Relaxed surfaces of PtGe (Pnma)

Miller indices refer to the conventional cell with roughly a = 5.8 Å, b = 3.7 Å, c = 6.1 Å. A slab's termination, or an adsorbate's site, needn't be the most stable one. Unless it was free, the lattice is the bulk crystal's, which may come from another functional.

A (011) slab with S added as an adsorbate (12 Ge, 12 Pt and 1 S atoms), relaxed in r2SCAN with the first 14 atoms held:
25
Lattice="5.7772 0 0 0 7.162 0 0 0 22.7098" pbc="T T F"
Ge 1.813 0.829 5.853
Ge 1.076 4.41 5.853
Pt 0.042 2.269 6.943
Pt 2.847 5.85 6.943
Pt 2.822 2.971 7.088
Pt 0.067 6.552 7.088
Ge 3.946 0.832 7.748
Ge 4.719 4.413 7.748
Ge 1.153 2.612 9.101
Ge 1.736 6.193 9.101
Pt 0.069 0.568 10.149
Pt 2.958 1.088 10.061
Pt 2.819 4.149 10.149
Pt 5.708 4.669 10.061
Ge 4.606 2.62 11.168
Ge 4.063 6.228 11.201
Ge 1.605 4.45 12.27
Ge 0.949 0.877 12.463
Pt 2.799 2.369 13.171
Pt 5.639 5.988 13.32
Pt 2.782 6.529 13.305
Pt 5.625 2.966 13.363
Ge 4.463 0.876 14.408
Ge 3.429 4.416 14.557
S 5.621 4.476 15.251

A (011) slab with S added as an adsorbate (12 Ge, 12 Pt and 1 S atoms), relaxed in r2SCAN with the first 14 atoms held:
25
Lattice="5.7772 0 0 0 7.162 0 0 0 22.7098" pbc="T T F"
Ge 1.813 0.829 5.853
Ge 1.076 4.41 5.853
Pt 0.042 2.269 6.943
Pt 2.847 5.85 6.943
Pt 2.822 2.971 7.088
Pt 0.067 6.552 7.088
Ge 3.946 0.832 7.748
Ge 4.719 4.413 7.748
Ge 1.153 2.612 9.101
Ge 1.736 6.193 9.101
Pt 0.069 0.568 10.149
Pt 2.958 1.088 10.061
Pt 2.819 4.149 10.149
Pt 5.708 4.669 10.061
Ge 4.632 2.616 11.104
Ge 4.01 6.223 11.142
Ge 1.804 4.402 12.395
Ge 1.073 0.813 12.465
Pt 5.692 5.845 13.054
Pt 2.967 2.297 13.185
Pt 5.772 2.908 13.282
Pt 2.9 6.553 13.341
Ge 4.021 4.368 14.251
Ge 4.736 0.76 14.406
S 2.868 5.467 15.69

A (011) slab (12 Ge and 12 Pt atoms), relaxed in r2SCAN with the first 14 atoms held:
24
Lattice="5.7772 0 0 0 7.162 0 0 0 22.7098" pbc="T T F"
Ge 1.813 0.829 5.853
Ge 1.076 4.41 5.853
Pt 0.042 2.269 6.943
Pt 2.847 5.85 6.943
Pt 2.822 2.971 7.088
Pt 0.067 6.552 7.088
Ge 3.946 0.832 7.748
Ge 4.719 4.413 7.748
Ge 1.153 2.612 9.101
Ge 1.736 6.193 9.101
Pt 0.069 0.568 10.149
Pt 2.958 1.088 10.061
Pt 2.819 4.149 10.149
Pt 5.708 4.669 10.061
Ge 4.623 2.627 11.106
Ge 4.041 6.207 11.108
Ge 1.05 0.824 12.464
Ge 1.825 4.405 12.464
Pt 2.947 2.265 13.126
Pt 5.703 5.845 13.128
Pt 5.725 2.968 13.268
Pt 2.926 6.55 13.266
Ge 4.693 0.83 14.355
Ge 3.956 4.407 14.357
